Relaxed structures: P-62m TaN(10-10) on I41md TaP(101)

4 cells of TaN(10-10) on 3 of TaP(101), with [1-21-6] along [1-3-1]; the film is strained by +1.8% and −4.2% in the plane and +1.5% along its normal. The learned potential PET-MAD placed the film on the substrate, for up to three pairs of terminations. DFT then relaxed up to 6 Å on each side of the interface, with the rest of the substrate held and the rest of the film rigid, and the same atoms of each slab alone.

The interface (36 N, 24 P and 60 Ta atoms), relaxed in r2SCAN+rVV10:
120
Lattice="-4.9765 -5.9123 0 4.9765 -5.9123 0 0 0 40.32" pbc="T T F"
P -3.33 -4.138 7.274
P -0.012 -4.138 7.274
P 3.305 -4.138 7.274
Ta -3.317 -6.183 8.507
Ta 0.001 -6.183 8.507
Ta 3.318 -6.183 8.507
Ta 0 -9.549 9.129
Ta -1.659 -3.637 9.129
Ta 1.659 -3.637 9.129
P -1.658 -7.679 9.608
P 1.659 -7.679 9.608
P 0 -1.767 9.608
P -3.319 -4.939 10.54
P -0.001 -4.939 10.54
P 3.317 -4.939 10.54
Ta -3.317 -7.256 11.536
Ta 0.001 -7.256 11.536
Ta 3.319 -7.256 11.536
Ta 0.001 -10.424 12.356
Ta -1.658 -4.511 12.356
Ta 1.659 -4.511 12.356
P -1.659 -8.611 12.867
P 1.659 -8.611 12.867
P 0 -2.698 12.867
P -3.318 -5.887 13.663
P 0 -5.887 13.663
P 3.318 -5.887 13.663
Ta 0.001 -8.184 14.725
Ta -1.646 -2.256 14.743
Ta 1.65 -2.255 14.744
Ta 0.004 -11.355 15.542
Ta -1.681 -5.467 15.531
Ta 1.668 -5.479 15.514
P -1.661 -9.557 16.032
P -0.006 -3.666 16.038
P 1.667 -9.531 16.06
P -0.031 -6.851 16.798
P -3.339 -6.815 16.942
P 3.342 -6.807 16.904
Ta 1.647 -3.201 17.837
Ta -0.027 -9.142 17.893
Ta -1.603 -3.175 17.897
Ta 1.54 -6.47 18.602
Ta -1.552 -6.441 18.706
P -3.259 -4.621 18.952
Ta -0.022 -0.699 18.954
P 3.233 -4.575 19.169
P 0.063 -4.515 19.296
Ta 2.005 -8.63 20.788
Ta 2.103 -2.634 20.779
N 0.568 -7.088 21.001
N 0.52 -4.154 20.979
N 0.482 -1.209 20.979
Ta -2.968 -5.645 21.087
Ta 2.129 -5.645 21.097
N 0.528 -10.012 21.312
N -1.883 -4.114 22.049
N -1.911 -7.165 22.086
N 3.076 -7.187 22.082
N 3.064 -4.066 22.148
Ta -0.389 -2.671 22.346
Ta -0.374 -8.581 22.426
Ta -0.404 -5.664 22.356
Ta 4.572 -5.605 22.442
Ta -2.852 -7.125 23.901
N 0.125 -7.105 23.902
Ta 2.128 -7.13 23.892
Ta -2.851 -4.141 23.873
N 0.116 -4.149 23.864
Ta 2.114 -4.136 23.909
N 0.122 -1.209 23.89
N 0.122 -10.056 23.96
Ta -0.392 -8.584 25.422
Ta -0.385 -5.628 25.383
Ta 4.59 -5.637 25.416
Ta -0.388 -2.677 25.39
N -1.911 -7.098 25.701
N 3.064 -7.112 25.695
N -1.916 -4.156 25.679
N 3.064 -4.156 25.712
N 0.571 -10.07 26.655
N 0.571 -7.114 26.655
N 0.571 -4.158 26.655
N 0.571 -1.202 26.655
Ta 2.103 -8.583 26.945
Ta -2.873 -5.627 26.945
Ta 2.103 -5.627 26.945
Ta 2.103 -2.671 26.945
Ta -0.368 -10.065 28.455
N -2.355 -7.108 28.475
Ta -0.368 -7.109 28.455
N 2.621 -7.108 28.475
N -2.355 -4.152 28.475
Ta -0.368 -4.153 28.455
N 2.621 -4.152 28.475
Ta -0.368 -1.197 28.455
Ta 2.082 -8.586 29.982
Ta -2.895 -5.629 29.982
Ta 2.082 -5.629 29.982
Ta 2.082 -2.673 29.982
N 0.546 -10.065 30.241
N 0.546 -7.108 30.241
N 0.546 -4.152 30.241
N 0.546 -1.196 30.241
N -1.973 -7.108 31.309
N 3.004 -7.108 31.309
N -1.973 -4.152 31.309
N 3.004 -4.152 31.309
Ta -0.356 -8.585 31.552
Ta -0.356 -5.629 31.552
Ta 4.62 -5.629 31.552
Ta -0.356 -2.673 31.552
N 0.252 -10.067 32.922
N 0.252 -7.111 32.922
N 0.252 -4.155 32.922
N 0.252 -1.198 32.922
Ta -2.847 -7.104 33.082
Ta 2.13 -7.104 33.082
Ta -2.847 -4.148 33.082
Ta 2.13 -4.148 33.082

The strained slab of P-62m TaN(10-10) alone (36 N and 36 Ta atoms), relaxed in r2SCAN+rVV10:
72
Lattice="-4.9765 -5.9123 0 4.9765 -5.9123 0 0 0 25.6" pbc="T T F"
Ta 1.974 -8.598 6.769
Ta -3.003 -5.642 6.769
Ta 1.974 -5.642 6.769
Ta 1.974 -2.686 6.769
N 0.549 -10.077 6.888
N 0.55 -7.12 6.888
N 0.55 -4.164 6.888
N 0.55 -1.208 6.888
N -1.903 -7.12 7.778
N 3.074 -7.12 7.778
N -1.903 -4.164 7.778
N 3.074 -4.164 7.778
Ta -0.408 -8.599 8.157
Ta -0.408 -5.643 8.157
Ta 4.568 -5.643 8.157
Ta -0.408 -2.686 8.157
Ta -2.868 -7.12 9.618
Ta 2.109 -7.12 9.618
Ta -2.868 -4.164 9.618
Ta 2.108 -4.164 9.618
N 0.112 -10.077 9.658
N 0.112 -7.121 9.658
N 0.112 -4.165 9.658
N 0.112 -1.208 9.658
Ta -0.404 -8.599 11.163
Ta -0.404 -5.643 11.163
Ta 4.573 -5.643 11.163
Ta -0.403 -2.687 11.163
N -1.934 -7.119 11.425
N 3.043 -7.119 11.425
N -1.934 -4.163 11.425
N 3.043 -4.163 11.425
N 0.557 -10.081 12.395
N 0.557 -7.125 12.395
N 0.557 -4.169 12.395
N 0.557 -1.213 12.395
Ta 2.089 -8.594 12.685
Ta -2.888 -5.638 12.685
Ta 2.089 -5.638 12.685
Ta 2.089 -2.681 12.685
Ta -0.382 -10.076 14.195
N -2.37 -7.119 14.214
Ta -0.382 -7.12 14.195
N 2.607 -7.119 14.214
N -2.37 -4.163 14.214
Ta -0.382 -4.164 14.195
N 2.607 -4.163 14.214
Ta -0.382 -1.208 14.195
Ta 2.067 -8.596 15.721
Ta -2.909 -5.64 15.721
Ta 2.067 -5.64 15.721
Ta 2.067 -2.684 15.721
N 0.531 -10.075 15.98
N 0.531 -7.119 15.98
N 0.531 -4.163 15.98
N 0.531 -1.207 15.98
N -1.987 -7.118 17.049
N 2.989 -7.118 17.049
N -1.987 -4.162 17.049
N 2.989 -4.162 17.049
Ta -0.37 -8.596 17.292
Ta -0.37 -5.64 17.292
Ta 4.606 -5.64 17.292
Ta -0.37 -2.684 17.292
N 0.237 -10.078 18.661
N 0.237 -7.121 18.661
N 0.237 -4.165 18.661
N 0.237 -1.209 18.661
Ta -2.861 -7.114 18.822
Ta 2.115 -7.114 18.822
Ta -2.861 -4.158 18.822
Ta 2.115 -4.158 18.822

The interface (36 N, 24 P and 60 Ta atoms), relaxed in r2SCAN+rVV10:
120
Lattice="-4.9765 -5.9123 0 4.9765 -5.9123 0 0 0 40.32" pbc="T T F"
P -3.33 -4.138 7.374
P -0.012 -4.138 7.374
P 3.305 -4.138 7.374
Ta -3.317 -6.183 8.607
Ta 0.001 -6.183 8.607
Ta 3.318 -6.183 8.607
Ta 0 -9.549 9.229
Ta -1.659 -3.637 9.229
Ta 1.659 -3.637 9.229
P -1.658 -7.679 9.708
P 1.659 -7.679 9.708
P 0 -1.767 9.708
P -3.319 -4.939 10.64
P -0.001 -4.939 10.64
P 3.317 -4.939 10.64
Ta -3.317 -7.256 11.636
Ta 0.001 -7.256 11.636
Ta 3.319 -7.256 11.636
Ta 0.001 -10.424 12.456
Ta -1.658 -4.511 12.456
Ta 1.659 -4.511 12.456
P -1.659 -8.611 12.967
P 1.659 -8.611 12.967
P 0 -2.698 12.967
P -3.318 -5.887 13.763
P 0 -5.887 13.763
P 3.318 -5.887 13.763
Ta 0 -8.185 14.819
Ta 1.649 -2.27 14.826
Ta -1.652 -2.243 14.845
Ta -0.016 -11.367 15.646
Ta -1.665 -5.483 15.614
Ta 1.68 -5.455 15.644
P 1.657 -9.557 16.118
P 0.003 -3.659 16.133
P -1.671 -9.524 16.191
P 0.052 -6.846 16.905
P -3.367 -6.864 16.95
P 3.308 -6.774 17.056
Ta -1.645 -3.184 17.911
Ta 0.029 -9.114 18.01
Ta 1.567 -3.231 18.046
Ta -1.607 -6.537 18.629
Ta 1.491 -6.369 18.901
Ta 0.127 -0.51 18.956
P -3.131 -4.59 19.123
P 3.32 -4.598 19.168
P -0.313 -4.587 19.449
Ta -1.822 -8.711 20.952
Ta -2.125 -2.958 20.954
N -4.348 -5.951 21.078
N 1.256 -5.97 21.08
Ta -2.266 -5.831 21.145
N 1.241 -2.968 21.144
N 0.899 -8.843 21.16
Ta 3.257 -5.987 21.203
Ta 0.625 -4.448 22.433
Ta 0.563 -7.374 22.539
Ta 0.497 -10.322 22.603
Ta 0.543 -1.54 22.555
N -1.007 -3.014 22.746
N -1.019 -8.824 22.846
N -0.99 -5.887 22.777
N 4.009 -5.933 23.032
N 1.498 -8.864 23.842
N -3.467 -5.914 23.814
N 1.499 -5.908 23.836
N 1.499 -2.996 23.836
Ta -1.959 -7.385 24.094
Ta 3.014 -7.41 24.131
Ta -1.933 -4.439 24.064
Ta 3.002 -4.438 24.159
N -1.447 -8.859 25.622
Ta 0.551 -8.876 25.617
Ta -4.42 -5.92 25.608
N -1.444 -5.91 25.604
Ta 0.547 -5.918 25.611
N 3.532 -5.926 25.647
N -1.441 -2.977 25.608
Ta 0.553 -2.968 25.612
Ta -1.949 -7.394 27.121
Ta 3.028 -7.394 27.121
Ta -1.949 -4.438 27.121
Ta 3.028 -4.438 27.121
N 1.494 -8.881 27.413
N -3.482 -5.925 27.413
N 1.494 -5.925 27.413
N 1.494 -2.968 27.413
N -0.994 -8.882 28.362
N -0.994 -5.926 28.362
N 3.982 -5.926 28.362
N -0.994 -2.969 28.362
Ta 0.534 -10.358 28.662
Ta 0.534 -7.402 28.662
Ta 0.534 -4.446 28.662
Ta 0.534 -1.49 28.662
Ta -1.931 -8.883 30.154
N 1.038 -8.881 30.193
N -3.939 -5.925 30.193
Ta -1.931 -5.926 30.154
N 1.038 -5.925 30.193
Ta 3.046 -5.926 30.154
Ta -1.931 -2.97 30.154
N 1.038 -2.969 30.193
Ta 0.474 -10.356 31.701
Ta 0.474 -7.399 31.701
Ta 0.474 -4.443 31.701
Ta 0.474 -1.487 31.701
N -1.064 -8.88 32.042
N -1.064 -5.923 32.042
N 3.913 -5.923 32.042
N -1.064 -2.967 32.042
N 1.377 -8.88 33.027
Ta -2.177 -7.402 33.005
Ta 2.8 -7.402 33.005
N -3.6 -5.923 33.027
N 1.377 -5.923 33.027
Ta -2.177 -4.445 33.005
Ta 2.8 -4.445 33.005
N 1.377 -2.967 33.027

The strained slab of P-62m TaN(10-10) alone (36 N and 36 Ta atoms), relaxed in r2SCAN+rVV10:
72
Lattice="-4.9765 -5.9123 0 4.9765 -5.9123 0 0 0 25.6" pbc="T T F"
Ta -2.028 -8.876 6.844
Ta -2.028 -5.919 6.844
Ta 2.948 -5.919 6.844
Ta -2.028 -2.963 6.844
N 1.036 -8.875 6.936
N -3.941 -5.919 6.936
N 1.036 -5.919 6.936
N 1.036 -2.963 6.936
Ta 0.492 -10.354 8.313
Ta 0.493 -7.397 8.313
Ta 0.492 -4.441 8.313
Ta 0.492 -1.485 8.313
N -1.099 -8.875 8.604
N -1.099 -5.919 8.604
N 3.877 -5.919 8.604
N -1.099 -2.963 8.604
N 1.417 -8.876 9.639
N -3.56 -5.919 9.639
N 1.417 -5.919 9.639
N 1.417 -2.963 9.639
Ta -2.036 -7.397 9.897
Ta 2.941 -7.397 9.897
Ta -2.036 -4.441 9.897
Ta 2.941 -4.441 9.897
N -1.52 -8.875 11.404
Ta 0.475 -8.877 11.413
Ta -4.501 -5.921 11.413
N -1.52 -5.918 11.404
Ta 0.475 -5.921 11.413
N 3.457 -5.918 11.404
N -1.52 -2.962 11.404
Ta 0.475 -2.965 11.413
Ta -2.021 -7.395 12.914
Ta 2.956 -7.395 12.914
Ta -2.021 -4.438 12.914
Ta 2.956 -4.438 12.914
N 1.422 -8.881 13.206
N -3.555 -5.925 13.206
N 1.422 -5.925 13.206
N 1.422 -2.969 13.206
N -1.066 -8.882 14.155
N -1.066 -5.926 14.155
N 3.91 -5.926 14.155
N -1.066 -2.97 14.155
Ta 0.462 -10.359 14.455
Ta 0.462 -7.402 14.455
Ta 0.462 -4.446 14.455
Ta 0.462 -1.49 14.455
Ta -2.003 -8.883 15.947
Ta -2.003 -5.927 15.947
Ta 2.974 -5.927 15.947
Ta -2.003 -2.971 15.947
N 0.966 -8.881 15.986
N -4.011 -5.925 15.986
N 0.966 -5.925 15.986
N 0.966 -2.969 15.986
Ta 0.402 -10.356 17.494
Ta 0.402 -7.4 17.494
Ta 0.402 -4.444 17.494
Ta 0.402 -1.488 17.494
N -1.136 -8.88 17.835
N -1.136 -5.924 17.835
N 3.841 -5.924 17.835
N -1.136 -2.968 17.835
N 1.305 -8.88 18.82
Ta -2.249 -7.402 18.798
Ta 2.727 -7.402 18.798
N -3.672 -5.924 18.82
N 1.305 -5.924 18.82
Ta -2.249 -4.446 18.798
Ta 2.727 -4.446 18.798
N 1.305 -2.968 18.82

The interface (36 N, 24 P and 60 Ta atoms), relaxed in r2SCAN+rVV10:
120
Lattice="-4.9765 -5.9123 0 4.9765 -5.9123 0 0 0 40.32" pbc="T T F"
P -3.33 -4.138 7.119
P -0.012 -4.138 7.119
P 3.305 -4.138 7.119
Ta -3.317 -6.183 8.352
Ta 0.001 -6.183 8.352
Ta 3.318 -6.183 8.352
Ta 0 -9.549 8.974
Ta -1.659 -3.637 8.974
Ta 1.659 -3.637 8.974
P -1.658 -7.679 9.453
P 1.659 -7.679 9.453
P 0 -1.767 9.453
P -3.319 -4.939 10.385
P -0.001 -4.939 10.385
P 3.317 -4.939 10.385
Ta -3.317 -7.256 11.381
Ta 0.001 -7.256 11.381
Ta 3.319 -7.256 11.381
Ta 0.001 -10.424 12.201
Ta -1.658 -4.511 12.201
Ta 1.659 -4.511 12.201
P -1.659 -8.611 12.712
P 1.659 -8.611 12.712
P 0 -2.698 12.712
P -3.318 -5.887 13.508
P 0 -5.887 13.508
P 3.318 -5.887 13.508
Ta -0.003 -8.165 14.579
Ta -1.654 -2.258 14.591
Ta 1.646 -2.269 14.561
Ta -0.004 -11.366 15.375
Ta -1.679 -5.468 15.367
Ta 1.678 -5.457 15.393
P -1.673 -9.532 15.889
P 1.647 -9.546 15.888
P 0.017 -3.655 15.893
P -3.391 -6.902 16.689
P -0.008 -6.771 16.686
P 3.358 -6.814 16.773
Ta -0.034 -9.017 17.687
Ta -1.644 -3.177 17.663
Ta 1.654 -3.326 17.836
Ta -1.773 -6.444 18.439
Ta 1.634 -6.523 18.605
P 3.539 -4.744 18.748
Ta 0.207 -0.706 18.81
P -3.338 -4.448 18.938
P -0.176 -4.603 19.093
N -2.953 -6.931 20.253
N 1.918 -6.978 20.543
N -2.994 -4.027 20.539
N 1.915 -3.864 20.49
Ta -1.586 -8.501 20.68
Ta -1.545 -2.496 20.779
Ta -1.524 -5.482 20.986
Ta 3.325 -5.523 20.976
Ta -4.018 -6.966 22.082
Ta 0.939 -3.983 22.209
N -1.058 -9.908 22.316
Ta 0.936 -9.92 22.262
N -1.075 -7.03 22.288
Ta 0.928 -7.01 22.277
N 3.941 -7.003 22.355
N -1.054 -3.943 22.355
Ta -1.597 -8.45 23.783
Ta -1.601 -5.493 23.823
Ta 3.387 -5.49 23.838
Ta -1.587 -2.532 23.82
N -3.158 -6.974 23.998
N 1.851 -6.971 24.087
N -3.128 -4.015 24.079
N 1.843 -4 24.051
N -0.631 -9.917 25.058
N -0.639 -6.976 25.052
N -0.629 -4.014 25.064
N -0.627 -1.059 25.064
Ta 0.887 -8.444 25.335
Ta -4.085 -5.492 25.321
Ta 0.888 -5.488 25.329
Ta 0.897 -2.531 25.318
Ta -1.584 -9.934 26.836
N 1.398 -9.918 26.837
N -3.579 -6.961 26.837
Ta -1.584 -6.978 26.836
N 1.398 -6.961 26.837
Ta 3.393 -6.978 26.836
Ta -1.584 -4.022 26.836
N 1.398 -4.005 26.837
Ta 0.873 -8.445 28.365
Ta -4.104 -5.489 28.365
Ta 0.873 -5.489 28.365
Ta 0.873 -2.533 28.365
N -0.658 -9.926 28.625
N -0.658 -6.97 28.625
N -0.658 -4.014 28.625
N -0.658 -1.057 28.625
N -3.172 -6.969 29.663
N 1.805 -6.969 29.663
N -3.172 -4.013 29.663
N 1.805 -4.013 29.663
Ta -1.613 -8.448 29.863
Ta -1.613 -5.492 29.863
Ta 3.364 -5.492 29.863
Ta -1.613 -2.535 29.863
N -1.045 -9.928 31.339
N -1.045 -6.972 31.339
N 3.931 -6.972 31.339
N -1.045 -4.016 31.339
Ta 0.95 -9.925 31.528
Ta -4.027 -6.969 31.528
Ta 0.95 -6.969 31.528
Ta 0.95 -4.013 31.528
Ta -1.695 -8.447 32.77
Ta -1.695 -5.491 32.77
Ta 3.281 -5.491 32.77
Ta -1.695 -2.535 32.77
N -2.925 -6.971 33.235
N 2.052 -6.971 33.235
N -2.924 -4.014 33.235
N 2.052 -4.014 33.235

The strained slab of P-62m TaN(10-10) alone (36 N and 36 Ta atoms), relaxed in r2SCAN+rVV10:
72
Lattice="-4.9765 -5.9123 0 4.9765 -5.9123 0 0 0 25.92" pbc="T T F"
N -2.867 -6.924 6.505
N 2.11 -6.914 6.504
N -2.865 -3.963 6.495
N 2.102 -3.962 6.525
Ta -1.746 -8.397 7.071
Ta -1.756 -5.441 7.061
Ta 3.231 -5.44 7.07
Ta -1.757 -2.484 7.06
Ta 0.919 -9.875 8.274
Ta -4.058 -6.916 8.277
Ta 0.919 -6.921 8.277
Ta 0.915 -3.962 8.279
N -1.059 -9.875 8.502
N -1.062 -6.92 8.496
N 3.915 -6.918 8.495
N -1.066 -3.963 8.492
Ta -1.632 -8.398 9.954
Ta -1.633 -5.441 9.95
Ta 3.344 -5.441 9.954
Ta -1.633 -2.485 9.95
N -3.205 -6.918 10.141
N 1.772 -6.918 10.141
N -3.205 -3.962 10.141
N 1.772 -3.962 10.143
N -0.676 -9.876 11.186
N -0.677 -6.919 11.184
N -0.678 -3.964 11.183
N -0.677 -1.008 11.184
Ta 0.844 -8.395 11.443
Ta -4.133 -5.439 11.443
Ta 0.843 -5.439 11.442
Ta 0.843 -2.483 11.442
N 1.346 -9.867 12.96
N -3.631 -6.911 12.96
Ta -1.636 -6.928 12.96
N 1.346 -6.911 12.96
Ta 3.341 -6.928 12.96
Ta -1.636 -3.972 12.96
N 1.346 -3.955 12.96
Ta 3.341 -3.972 12.96
Ta 0.821 -8.395 14.489
Ta -4.155 -5.438 14.489
Ta 0.821 -5.438 14.489
Ta 0.821 -2.482 14.489
N -0.709 -9.876 14.748
N -0.709 -6.919 14.748
N -0.709 -3.963 14.748
N -0.709 -1.007 14.748
N -3.223 -6.919 15.786
N 1.754 -6.919 15.786
N -3.223 -3.963 15.786
N 1.754 -3.963 15.786
Ta -1.665 -8.397 15.986
Ta -1.665 -5.441 15.986
Ta 3.312 -5.441 15.986
Ta -1.665 -2.485 15.986
N -1.097 -9.878 17.462
N -1.097 -6.922 17.462
N 3.88 -6.922 17.462
N -1.097 -3.966 17.462
Ta 0.898 -9.875 17.651
Ta -4.078 -6.918 17.651
Ta 0.898 -6.918 17.651
Ta 0.898 -3.962 17.651
Ta -1.747 -8.397 18.893
Ta -1.747 -5.441 18.893
Ta 3.23 -5.441 18.893
Ta -1.747 -2.484 18.893
N -2.976 -6.92 19.358
N 2.001 -6.92 19.358
N -2.976 -3.964 19.358
N 2.001 -3.964 19.358
